Relaxed structures: In0.5Ga0.5P/In0.75Ga0.25As0.0625P0.9375 on GaAs(001)

Each layer is strained to the substrate's lattice, and an alloy is one quasirandom cell.

Bulk In0.75Ga0.25As0.0625P0.9375, strained in its (001) plane (1 As, 4 Ga, 12 In and 15 P atoms), relaxed in r2SCAN+rVV10:
32
Lattice="7.9917 0 0 0 7.9917 0 0 0 11.8468" pbc="T T T"
In 4.055 4.012 0.707
In 4.058 7.974 0.709
In 7.939 4.054 0.753
In 7.944 7.932 0.757
P 2.01 4 2.179
P 2.004 7.987 2.206
P 5.985 4.101 2.326
P 6 7.884 2.352
In 1.969 2.015 3.73
In 6.012 2.012 3.734
In 1.98 5.977 3.739
Ga 6.002 5.974 3.749
P 4.101 5.992 5.119
P 3.999 1.995 5.211
P 7.878 5.897 5.212
P 7.973 2.098 5.306
In 4.046 4.022 6.682
Ga 7.929 4.016 6.69
In 4.059 7.961 6.681
In 7.932 7.972 6.688
P 1.898 4.023 8.011
P 2.006 7.973 8.103
P 6.076 4.006 8.217
P 5.99 7.984 8.308
In 2.027 2.025 9.554
Ga 5.979 2.015 9.571
In 1.983 5.973 9.596
Ga 6.009 5.978 9.602
P 4.108 2.01 11.01
As 7.896 1.998 11.045
P 4.095 5.981 10.987
P 7.893 5.993 11.011

A superlattice of the two layers (1 As, 17 Ga, 31 In and 47 P atoms), relaxed in r2SCAN:
96
Lattice="7.9917 0 0 0 7.9917 0 0 0 34.7636" pbc="T T T"
Ga 4.022 4.028 0.646
Ga 7.956 4.043 0.63
Ga 4.032 7.954 0.674
In 7.962 7.956 0.695
P 1.993 4.031 1.891
P 5.99 4.083 2.001
P 2.117 7.975 2.027
P 5.879 7.897 2.135
In 5.96 2.036 3.505
In 2.044 2.051 3.464
Ga 5.95 5.947 3.468
In 2.033 5.957 3.513
P 7.869 5.989 4.834
P 0.016 1.993 4.95
P 4.113 5.884 4.958
P 3.991 2.113 5.073
Ga 4.038 4.036 6.425
In 7.957 4.029 6.417
In 7.948 7.949 6.422
In 4.033 7.961 6.422
P 2.108 4.107 7.775
P 5.888 3.999 7.892
P 1.995 7.879 7.898
P 5.989 0.007 8.014
In 2.034 2.036 9.24
Ga 2.039 5.952 9.235
Ga 5.961 5.96 9.249
Ga 5.953 2.042 9.262
P 0.005 5.878 10.491
P 7.885 2.119 10.596
P 3.999 5.986 10.611
P 4.101 2.001 10.716
In 7.963 7.962 11.928
Ga 4.025 4.026 11.979
Ga 7.955 4.035 11.962
Ga 4.035 7.956 11.972
P 1.993 3.989 13.223
P 2.095 0.014 13.288
P 5.991 4.106 13.336
P 5.907 7.883 13.4
In 2.024 2.017 14.811
In 5.971 2.013 14.78
In 2.019 5.981 14.767
Ga 5.969 5.981 14.79
P 4.089 5.983 16.215
P 7.895 5.997 16.154
P 7.977 1.992 16.289
P 4.015 2 16.352
In 7.955 4.039 17.746
In 4.031 4.038 17.81
In 4.033 7.943 17.822
In 7.957 7.944 17.761
P 1.977 4.017 19.247
P 1.97 7.969 19.281
P 6.014 4.099 19.352
P 6.027 7.879 19.386
In 1.957 2.016 20.774
In 6.016 2.011 20.762
In 1.961 5.974 20.816
Ga 6.024 5.969 20.783
P 4.111 5.987 22.148
P 4 1.993 22.238
P 7.965 2.098 22.348
P 7.869 5.894 22.274
In 4.049 4.018 23.714
Ga 7.926 4.009 23.734
In 4.064 7.958 23.711
In 7.932 7.976 23.728
P 1.899 4.021 25.042
P 2.008 7.971 25.134
P 6.077 4.002 25.252
P 5.993 7.982 25.341
In 2.018 2.023 26.583
Ga 5.982 2.012 26.597
In 1.974 5.972 26.627
Ga 6.015 5.976 26.632
P 4.108 2.011 28.016
P 4.095 5.978 27.997
As 7.891 1.999 28.083
P 7.89 5.989 28.057
In 4.06 7.976 29.545
In 4.057 4.008 29.553
In 7.939 7.935 29.646
In 7.933 4.049 29.651
P 2.033 3.988 31.039
P 2.029 0.009 31.054
P 5.954 4.1 31.204
P 5.967 7.886 31.216
In 2.028 2.01 32.6
In 5.972 2.006 32.604
In 2.031 5.984 32.561
Ga 5.955 5.983 32.617
P 7.904 5.917 33.956
P 7.986 2.087 34.09
P 4.079 5.998 34.061
P 4.011 1.988 34.177
